Relaxed crystal structures

Ag2ZnSiO4 (Pc), relaxed in PBE:
{"group": "Pc", "cell": {"a": 5.549, "b": 5.551, "c": 8.867, "beta": 127.74}, "sites": [["Ag", "2a", 0, 0.2012, 0], ["Ag", "2a", 0.2187, 0.3046, 0.7347], ["Zn", "2a", 0.4805, 0.1915, 0.4926], ["Si", "2a", 0.7328, 0.3099, 0.244], ["O", "2a", 0.0615, 0.2866, 0.2808], ["O", "2a", 0.4713, 0.1528, 0.0508], ["O", "2a", 0.6244, 0.4047, 0.711], ["O", "2a", 0.7692, 0.2055, 0.4317]]}

Na2ZnSiO4 (Pc), relaxed in PBE:
{"group": "Pc", "cell": {"a": 5.333, "b": 5.544, "c": 8.807, "beta": 127.01}, "sites": [["Na", "2a", 0, 0.1811, 0], ["Na", "2a", 0.2516, 0.3288, 0.7554], ["Zn", "2a", 0.5146, 0.1881, 0.5062], ["Si", "2a", 0.7651, 0.3115, 0.2534], ["O", "2a", 0.0991, 0.2889, 0.2805], ["O", "2a", 0.4916, 0.1571, 0.061], ["O", "2a", 0.659, 0.4011, 0.7257], ["O", "2a", 0.8205, 0.2088, 0.4476]]}

KAlSiO4 (P63), relaxed in PBE:
{"group": "P6_3", "cell": {"a": 5.226, "c": 8.86}, "sites": [["K", "2a", 0, 0, 0.25], ["Al", "2b", "1/3", "2/3", 0.0561], ["Si", "2b", "1/3", "2/3", 0.4382], ["O", "6c", 0.6187, 0.0147, 0.9962], ["O", "2b", "1/3", "2/3", 0.2539]]}

K2ZnSiO4 (Pc), relaxed in PBE:
{"group": "Pc", "cell": {"a": 5.546, "b": 5.577, "c": 9.649, "beta": 125.09}, "sites": [["K", "2a", 0, 0.2182, 0], ["K", "2a", 0.2494, 0.2781, 0.754], ["Zn", "2a", 0.5157, 0.2143, 0.5027], ["Si", "2a", 0.7688, 0.2905, 0.2524], ["O", "2a", 0.1082, 0.2606, 0.3035], ["O", "2a", 0.5445, 0.1178, 0.0874], ["O", "2a", 0.6595, 0.4275, 0.6976], ["O", "2a", 0.774, 0.2294, 0.4217]]}

RbAlSiO4 (P63), relaxed in PBE:
{"group": "P6_3", "cell": {"a": 5.337, "c": 8.896}, "sites": [["Rb", "2a", 0, 0, 0.25], ["Al", "2b", "1/3", "2/3", 0.058], ["Si", "2b", "1/3", "2/3", 0.4395], ["O", "6c", 0.5979, 0.014, 0.9978], ["O", "2b", "1/3", "2/3", 0.2556]]}

BaBeSiO4 (P63), relaxed in PBE:
{"group": "P6_3", "cell": {"a": 5.007, "c": 8.575}, "sites": [["Ba", "2a", 0, 0, 0.25], ["Be", "2b", "1/3", "2/3", 0.0685], ["Si", "2b", "1/3", "2/3", 0.4563], ["O", "6c", 0.6227, 0.0012, 1.0141], ["O", "2b", "1/3", "2/3", 0.2642]]}

KGaSiO4 (P63), relaxed in PBE:
{"group": "P6_3", "cell": {"a": 5.259, "c": 9.008}, "sites": [["K", "2a", 0, 0, 0.25], ["Ga", "2b", "1/3", "2/3", 0.0546], ["Si", "2b", "1/3", "2/3", 0.44], ["O", "6c", 0.6432, 0.0261, 0.9984], ["O", "2b", "1/3", "2/3", 0.2591]]}

Al2O3 (R-3c), relaxed in PBE:
{"group": "R-3c", "cell": {"a": 4.809, "c": 13.123}, "sites": [["Al", "12c", 0, 0, 0.3522], ["O", "18e", 0.3062, 0, 0.25]]}
